Relaxed surfaces of VMo3 (Fm-3m)

Miller indices refer to the conventional cell with roughly a = 6.2 Å. A slab's termination, or an adsorbate's site, needn't be the most stable one. Unless it was free, the lattice is the bulk crystal's, which may come from another functional.

A (110) slab (21 Mo and 7 V atoms), relaxed in PBEsol:
28
Lattice="4.3641 0 0 0 6.1718 0 0 0 27.6723" pbc="T T F"
Mo 2.182 1.538 7.345
Mo 2.182 4.634 7.345
V 0 0 7.403
Mo 0 3.086 7.38
Mo 2.182 0 9.477
Mo 0 1.541 9.465
V 2.182 3.086 9.452
Mo 0 4.63 9.465
Mo 2.182 1.545 11.65
Mo 2.182 4.627 11.65
V 0 0 11.657
Mo 0 3.086 11.654
Mo 2.182 0 13.836
Mo 0 1.541 13.836
V 2.182 3.086 13.836
Mo 0 4.63 13.836
V 0 0 16.015
Mo 2.182 1.545 16.022
Mo 0 3.086 16.019
Mo 2.182 4.627 16.022
Mo 2.182 0 18.196
Mo 0 1.541 18.207
V 2.182 3.086 18.22
Mo 0 4.63 18.207
V 0 0 20.269
Mo 2.182 1.538 20.327
Mo 0 3.086 20.292
Mo 2.182 4.634 20.327

A (211) slab (27 Mo and 9 V atoms), relaxed in PBEsol:
36
Lattice="4.3641 0 0 0 10.6898 0 0 0 24.6585" pbc="T T F"
Mo 0 4.488 7.448
Mo 0 1.857 7.451
V 0 7.166 7.496
Mo 0 9.838 7.462
Mo 2.182 0.916 8.519
V 2.182 3.583 8.546
Mo 2.182 6.231 8.533
Mo 2.182 8.914 8.549
Mo 0 2.647 9.797
Mo 0 5.315 9.809
Mo 0 7.982 9.803
V 0 10.656 9.774
Mo 2.182 1.762 11.059
Mo 2.182 4.439 11.064
V 2.182 7.111 11.072
Mo 2.182 9.788 11.06
Mo 0 0.888 12.32
V 0 3.563 12.329
Mo 0 6.238 12.339
Mo 0 8.908 12.329
V 2.182 0.016 13.586
Mo 2.182 2.688 13.595
Mo 2.182 5.364 13.599
Mo 2.182 8.029 13.599
Mo 0 1.811 14.849
Mo 0 4.48 14.862
V 0 7.16 14.884
Mo 0 9.834 14.855
Mo 2.182 0.896 16.126
V 2.182 3.543 16.113
Mo 2.182 6.211 16.139
Mo 2.182 8.902 16.11
Mo 0 2.639 17.211
Mo 0 5.269 17.207
Mo 0 7.978 17.196
V 0 10.65 17.163

A (310) slab (33 Mo and 11 V atoms), relaxed in PBEsol:
44
Lattice="6.1718 0 0 0 9.7584 0 0 0 24.3384" pbc="T T F"
Mo 1.543 4.818 7.48
Mo 4.629 4.818 7.48
V 0 9.625 7.496
Mo 3.086 9.65 7.492
Mo 0 2.982 8.258
V 3.086 3.025 8.268
Mo 1.524 7.833 8.25
Mo 4.647 7.833 8.25
Mo 1.538 0.975 9.215
Mo 4.634 0.975 9.215
V 0 5.834 9.226
Mo 3.086 5.868 9.244
Mo 1.543 3.893 10.236
Mo 4.629 3.893 10.236
Mo 0 8.769 10.25
V 3.086 8.785 10.245
V 0 1.939 11.189
Mo 3.086 1.945 11.189
Mo 1.544 6.826 11.192
Mo 4.628 6.826 11.192
Mo 1.546 0 12.169
Mo 4.626 0 12.169
Mo 0 4.879 12.169
V 3.086 4.879 12.169
Mo 1.544 2.933 13.147
Mo 4.628 2.933 13.147
V 0 7.82 13.15
Mo 3.086 7.814 13.149
Mo 0 0.99 14.089
V 3.086 0.973 14.094
Mo 1.543 5.865 14.103
Mo 4.629 5.865 14.103
V 0 3.924 15.112
Mo 3.086 3.89 15.095
Mo 1.538 8.784 15.123
Mo 4.634 8.784 15.123
Mo 1.524 1.926 16.088
Mo 4.647 1.926 16.088
V 3.086 6.733 16.07
Mo 0 6.777 16.08
V 0 0.133 16.842
Mo 3.086 0.109 16.846
Mo 1.543 4.94 16.858
Mo 4.629 4.94 16.858

A (531) slab (60 Mo and 20 V atoms), relaxed in PBEsol:
80
Lattice="7.5589 0 0 2.5196 14.9063 0 0 0 25.0122" pbc="T T F"
Mo 2.574 9.923 7.496
Mo 4.984 10.7 7.734
Mo 3.756 3.246 7.802
V 6.219 4.087 8.041
V 7.566 11.574 8.01
Mo 1.248 4.95 8.196
Mo 2.493 12.353 8.154
Mo 3.733 5.737 8.415
Mo 5.008 13.194 8.423
Mo 6.253 6.561 8.635
Mo 7.515 14.026 8.626
V 8.764 7.371 8.882
V 10.054 14.889 8.941
Mo 2.486 0.862 9.09
Mo 3.762 8.303 9.075
Mo 5.028 1.674 9.368
Mo 6.294 9.133 9.357
Mo 7.567 2.538 9.601
Mo 8.825 9.998 9.621
V 2.538 3.404 9.88
V 3.809 10.87 9.915
Mo 5.067 4.266 10.187
Mo 6.317 11.715 10.178
Mo 7.578 5.101 10.438
Mo 8.829 12.57 10.456
Mo 2.531 5.969 10.69
Mo 3.785 13.437 10.689
V 5.056 6.814 10.936
V 6.305 14.277 10.922
Mo 6.309 0.219 11.187
Mo 7.571 7.665 11.18
Mo 1.272 1.078 11.449
Mo 2.532 8.521 11.454
Mo 3.786 1.905 11.715
Mo 5.047 9.362 11.714
V 6.308 2.749 11.978
V 7.561 10.208 11.985
Mo 1.267 3.611 12.245
Mo 2.525 11.066 12.243
Mo 3.778 4.466 12.505
Mo 5.041 11.931 12.507
Mo 6.294 5.331 12.769
Mo 7.552 12.786 12.767
V 1.258 6.189 13.027
V 2.51 13.647 13.035
Mo 3.772 7.035 13.298
Mo 5.032 14.492 13.297
Mo 5.027 0.412 13.563
Mo 6.287 7.876 13.558
Mo 7.549 1.271 13.825
Mo 8.807 8.732 13.832
V 2.514 2.12 14.09
V 3.762 9.583 14.076
Mo 5.034 2.96 14.323
Mo 6.288 10.427 14.322
Mo 7.548 3.827 14.556
Mo 8.799 11.296 14.575
Mo 2.502 4.682 14.834
Mo 3.752 12.131 14.825
V 5.01 5.527 15.097
V 6.28 12.993 15.133
Mo 7.553 6.399 15.391
Mo 8.811 13.859 15.411
Mo 3.79 14.723 15.644
Mo 2.525 7.264 15.655
Mo 3.813 0.628 15.922
Mo 5.057 8.094 15.937
V 6.323 1.507 16.071
V 7.614 9.025 16.13
Mo 1.303 2.371 16.387
Mo 2.566 9.836 16.377
Mo 3.811 3.203 16.589
Mo 5.086 10.66 16.598
Mo 7.571 11.447 16.816
Mo 6.326 4.044 16.858
V 1.253 4.823 17.002
V 2.6 12.31 16.972
Mo 5.063 13.151 17.21
Mo 3.835 5.697 17.278
Mo 6.245 6.474 17.516

A (311) slab (42 Mo and 14 V atoms), relaxed in PBEsol:
56
Lattice="4.3641 0 0 0 14.4741 0 0 0 27.606" pbc="T T F"
Mo 0 1.301 7.494
Mo 0 13.275 7.901
Mo 2.182 6.219 8.032
V 2.182 3.397 8.351
V 0 10.572 8.393
Mo 2.182 0.697 8.68
Mo 0 7.887 8.733
Mo 2.182 12.526 9.129
Mo 0 5.33 9.171
Mo 0 2.649 9.579
Mo 2.182 9.867 9.57
V 2.182 7.247 10.121
V 0 14.434 10.082
Mo 2.182 4.592 10.534
Mo 0 11.809 10.528
Mo 2.182 1.971 11.027
Mo 0 9.203 11.009
Mo 0 6.577 11.491
Mo 2.182 13.809 11.471
V 2.182 11.188 11.923
V 0 3.946 11.967
Mo 0 1.321 12.411
Mo 2.182 8.561 12.416
Mo 2.182 5.92 12.887
Mo 0 13.154 12.876
Mo 0 10.523 13.335
Mo 2.182 3.295 13.353
V 2.182 0.658 13.803
V 0 7.895 13.803
Mo 0 5.267 14.271
Mo 2.182 12.495 14.253
Mo 0 2.635 14.73
Mo 2.182 9.87 14.719
Mo 2.182 7.229 15.19
Mo 0 14.469 15.195
V 0 11.844 15.639
V 2.182 4.602 15.683
Mo 2.182 1.981 16.135
Mo 0 9.213 16.115
Mo 0 6.587 16.597
Mo 2.182 13.819 16.579
Mo 0 3.981 17.078
Mo 2.182 11.198 17.072
V 0 1.356 17.524
V 2.182 8.542 17.485
Mo 2.182 5.923 18.037
Mo 0 13.141 18.028
Mo 0 10.46 18.435
Mo 2.182 3.264 18.477
Mo 2.182 0.619 18.926
Mo 0 7.902 18.873
V 0 5.218 19.213
V 2.182 12.393 19.255
Mo 2.182 9.571 19.574
Mo 0 2.515 19.705
Mo 0 0.014 20.112

A (531) slab (30 Mo and 10 V atoms), relaxed in PBEsol with the first 16 atoms held:
40
Lattice="7.5589 0 0 -1.2598 7.4531 0 0 0 24.7514" pbc="T T F"
Mo 1.26 6.601 10.42
Mo 1.26 1.491 10.68
V 0 3.833 10.941
Mo 6.299 6.175 11.202
Mo 6.299 1.065 11.463
Mo 5.039 3.407 11.724
V 3.779 5.75 11.984
Mo 3.779 0.639 12.245
Mo 2.52 2.981 12.506
Mo 1.26 5.324 12.767
V 1.26 0.213 13.028
Mo 0 2.555 13.289
Mo 6.299 4.898 13.549
Mo 5.039 7.24 13.81
V 5.039 2.129 14.071
Mo 3.779 4.472 14.332
Mo 4.931 0.892 7.497
Mo 3.748 3.131 7.742
V 2.464 5.524 7.988
Mo 2.538 0.39 8.131
Mo 1.28 2.724 8.405
Mo 0.043 5.074 8.619
V -1.212 7.414 8.903
Mo 6.308 2.323 9.088
Mo 5.078 4.678 9.363
Mo 3.794 7.031 9.622
V 3.768 1.94 9.914
Mo 2.517 4.273 10.173
Mo 2.516 6.801 14.567
Mo 2.527 1.685 14.834
V 1.248 4.043 15.123
Mo -0.014 6.385 15.406
Mo -0.023 1.288 15.629
Mo 6.291 3.654 15.917
V 4.975 5.997 16.081
Mo 4.995 0.898 16.37
Mo 3.749 3.235 16.581
Mo 2.566 5.564 16.813
V 2.57 0.492 16.965
Mo 1.284 2.868 17.198

A (210) slab (48 Mo and 16 V atoms), relaxed in PBEsol:
64
Lattice="6.1718 0 0 0 13.8005 0 0 0 25.6204" pbc="T T F"
V 0 13.627 7.523
Mo 3.086 13.64 7.511
Mo 1.528 11.744 8.046
Mo 4.643 11.744 8.046
Mo 1.548 4.749 8.136
Mo 4.624 4.749 8.136
Mo 0 2.837 8.661
V 3.086 2.876 8.677
V 0 9.664 8.788
Mo 3.086 9.675 8.763
Mo 1.537 0.695 9.343
Mo 4.634 0.695 9.343
Mo 1.525 7.621 9.327
Mo 4.646 7.621 9.327
V 0 5.527 10.009
Mo 3.086 5.559 10.031
Mo 0 12.399 10.116
V 3.086 12.404 10.096
Mo 1.544 3.45 10.743
Mo 4.628 3.45 10.743
Mo 1.543 10.329 10.761
Mo 4.629 10.329 10.761
V 0 1.378 11.439
Mo 3.086 1.377 11.428
Mo 0 8.262 11.424
V 3.086 8.274 11.417
Mo 1.543 6.218 12.112
Mo 4.629 6.218 12.112
Mo 1.548 13.108 12.136
Mo 4.624 13.108 12.136
Mo 0 4.151 12.788
V 3.086 4.158 12.783
V 0 11.022 12.837
Mo 3.086 11.03 12.832
Mo 1.538 2.073 13.484
Mo 4.634 2.073 13.484
Mo 1.543 8.962 13.508
Mo 4.629 8.962 13.508
Mo 0 0.003 14.192
V 3.086 0.002 14.181
V 0 6.906 14.204
Mo 3.086 6.919 14.196
Mo 1.543 4.851 14.86
Mo 4.629 4.851 14.86
Mo 1.542 11.731 14.877
Mo 4.63 11.731 14.877
V 0 2.776 15.524
Mo 3.086 2.781 15.505
Mo 0 9.622 15.589
V 3.086 9.653 15.612
Mo 1.549 0.686 16.277
Mo 4.623 0.686 16.277
Mo 1.56 7.56 16.293
Mo 4.611 7.56 16.293
V 3.086 5.517 16.832
Mo 0 5.505 16.858
V 0 12.304 16.943
Mo 3.086 12.344 16.959
Mo 1.538 10.432 17.484
Mo 4.634 10.432 17.484
Mo 1.557 3.436 17.575
Mo 4.614 3.436 17.575
Mo 0 1.541 18.109
V 3.086 1.553 18.098
